Relaxed crystal structures

Ti2(CN2)3 (R-3c), relaxed in r2SCAN:
{"group": "R-3c", "cell": {"a": 5.565, "c": 28.886}, "sites": [["Ti", "12c", 0, 0, 0.3334], ["C", "18e", 0.3175, 0, 0.25], ["N", "36f", 0.287, 0.9486, 0.2914]]}

Cr2CN (C2/m), relaxed in r2SCAN:
{"group": "C2/m", "cell": {"a": 4.925, "b": 2.975, "c": 5.167, "beta": 110.25}, "sites": [["Cr", "4i", 0.2528, 0, 0.7508], ["C", "2a", 0, 0, 0], ["N", "2d", 0, 0.5, 0.5]]}

Cr6CN3 (R3), relaxed in r2SCAN:
{"group": "R3", "cell": {"a": 4.883, "c": 14.08}, "sites": [["Cr", "9b", 0.32, -0.0021, 0.25], ["Cr", "9b", 0.679, -0.0041, 0.749], ["C", "3a", 0, 0, 0.3431], ["N", "3a", 0, 0, 0.1571], ["N", "3a", 0, 0, 0.6572], ["N", "3a", 0, 0, 0.8426]]}

Cr6CN3 (R3), relaxed in PBEsol:
{"group": "R3", "cell": {"a": 4.687, "c": 14.034}, "sites": [["Cr", "9b", 0.3233, 0.0011, 0.25], ["Cr", "9b", 0.6758, -0.0085, 0.7481], ["C", "3a", 0, 0, 0.3416], ["N", "3a", 0, 0, 0.1593], ["N", "3a", 0, 0, 0.6573], ["N", "3a", 0, 0, 0.8402]]}

Co2(CN2)N (P-4m2), relaxed in r2SCAN:
{"group": "P-4m2", "cell": {"a": 3.129, "c": 6.884}, "sites": [["Co", "2g", 0, 0.5, 0.1461], ["N", "1a", 0, 0, 0], ["C", "1c", 0.5, 0.5, 0.5], ["N", "2f", 0.5, 0.5, 0.3223]]}

Co4(CN2)N3 (P-4m2), relaxed in r2SCAN:
{"group": "P-4m2", "cell": {"a": 3.088, "c": 10.972}, "sites": [["Co", "2g", 0, 0.5, 0.0915], ["Co", "2g", 0, 0.5, 0.722], ["N", "1a", 0, 0, 0], ["N", "2f", 0.5, 0.5, 0.1841], ["N", "2e", 0, 0, 0.3885], ["C", "1d", 0, 0, 0.5]]}

Fe6CN3 (P1), relaxed in r2SCAN:
{"group": "P1", "cell": {"a": 4.84, "b": 5.075, "c": 5.248, "alpha": 65.16, "beta": 89.75, "gamma": 61.64}, "sites": [["Fe", "1a", 0, 0, 0], ["Fe", "1a", 0.145, 0.02, 0.4867], ["Fe", "1a", 0.3339, 0.3218, 0.9841], ["Fe", "1a", 0.4808, 0.3731, 0.4565], ["Fe", "1a", 0.6797, 0.6581, 0.0211], ["Fe", "1a", 0.838, 0.6473, 0.5259], ["C", "1a", 0.4282, 0.823, 0.2762], ["N", "1a", 0.2407, 0.2031, 0.7], ["N", "1a", 0.7216, 0.221, 0.1986], ["N", "1a", 0.9396, 0.7899, 0.7892]]}

Fe6CN3 (R3), no spin, relaxed in r2SCAN:
{"group": "R3", "cell": {"a": 4.758, "c": 13.029}, "sites": [["Fe", "9b", 0.0041, 0.3178, 0], ["Fe", "9b", 0.0042, 0.6868, 0.4994], ["C", "3a", 0, 0, 0.0987], ["N", "3a", 0, 0, 0.4025], ["N", "3a", 0, 0, 0.5994], ["N", "3a", 0, 0, 0.9013]]}

V2(CN2)N2 (C2/m), relaxed in r2SCAN:
{"group": "C2/m", "cell": {"a": 13.27, "b": 2.992, "c": 3.972, "beta": 99.29}, "sites": [["V", "4i", 0.2994, 0, 0.7651], ["C", "2a", 0, 0, 0], ["N", "4i", 0.0868, 0, 0.157], ["N", "4i", 0.2927, 0, 0.2746]]}

Cr2CN (P63/mmc), relaxed in r2SCAN:
{"group": "P6_3/mmc", "cell": {"a": 2.878, "c": 9.872}, "sites": [["Cr", "4f", "1/3", "2/3", 0.1227], ["N", "2a", 0, 0, 0], ["C", "2d", "1/3", "2/3", 0.75]]}

Fe4CN3 (P-43m), relaxed in r2SCAN:
{"group": "P-43m", "cell": {"a": 4.4}, "sites": [["Fe", "4e", 0.2511, 0.2511, 0.2511], ["C", "1a", 0, 0, 0], ["N", "3c", 0, 0.5, 0.5]]}

V2(CN2)N2 (Cmc21), relaxed in r2SCAN:
{"group": "Cmc2_1", "cell": {"a": 14.708, "b": 5.918, "c": 5.27}, "sites": [["V", "8b", 0.2044, 0.1527, 0.2815], ["N", "8b", 0.2305, 0.1182, 0.6227], ["N", "8b", 0.0824, 0.2129, 0.2443], ["C", "4a", 0, 0.2117, 0.2454]]}
